Relaxed structures from a DFT study of these cases:
- a (001) superlattice of rutile TiO2 and GeO2; 3 and 1 cation planes in turn, stress-free
- rutile GeO2; stress-free

They can include metastable forms, forms that only their symmetry keeps from distorting, and reference structures, such as a clean host or a free molecule. Many lattices were held, and may come from another functional. Learned potentials proposed many of the starting structures, and made any amorphous part.

A crystal, started in the rutile structure (GeTi3O8), relaxed in PBEsol with the lattice free:
{"group": "Amm2", "cell": {"a": 5.872, "b": 6.416, "c": 6.461}, "sites": [["Ge", "2b", 0.5, 0, 0.4878], ["O", "4c", 0.2558, 0, 0.2968], ["O", "4c", 0.2583, 0, 0.6825], ["O", "4d", 0, 0.195, 0.9893], ["O", "4e", 0.5, 0.1997, 0.9896], ["Ti", "2a", 0, 0, 0.5133], ["Ti", "4c", 0.2514, 0, 0.0033]]}

A crystal, started in the rutile structure (GeTi3O8), relaxed in r2SCAN+rVV10 with the lattice free:
{"group": "Amm2", "cell": {"a": 5.88, "b": 6.403, "c": 6.438}, "sites": [["Ge", "2b", 0.5, 0, 0.4892], ["O", "4c", 0.2568, 0, 0.2975], ["O", "4c", 0.2583, 0, 0.6835], ["O", "4d", 0, 0.1952, 0.9901], ["O", "4e", 0.5, 0.2008, 0.9905], ["Ti", "2a", 0, 0, 0.5093], ["Ti", "4c", 0.2519, 0, 0.0012]]}

A crystal, started in the rutile structure (GeTi3O8), relaxed in LDA with the lattice free:
{"group": "Amm2", "cell": {"a": 5.831, "b": 6.363, "c": 6.395}, "sites": [["Ge", "2b", 0.5, 0, 0.4884], ["O", "4c", 0.2556, 0, 0.2971], ["O", "4c", 0.2585, 0, 0.684], ["O", "4d", 0, 0.1955, 0.9896], ["O", "4e", 0.5, 0.2005, 0.9902], ["Ti", "2a", 0, 0, 0.5111], ["Ti", "4c", 0.2514, 0, 0.0013]]}
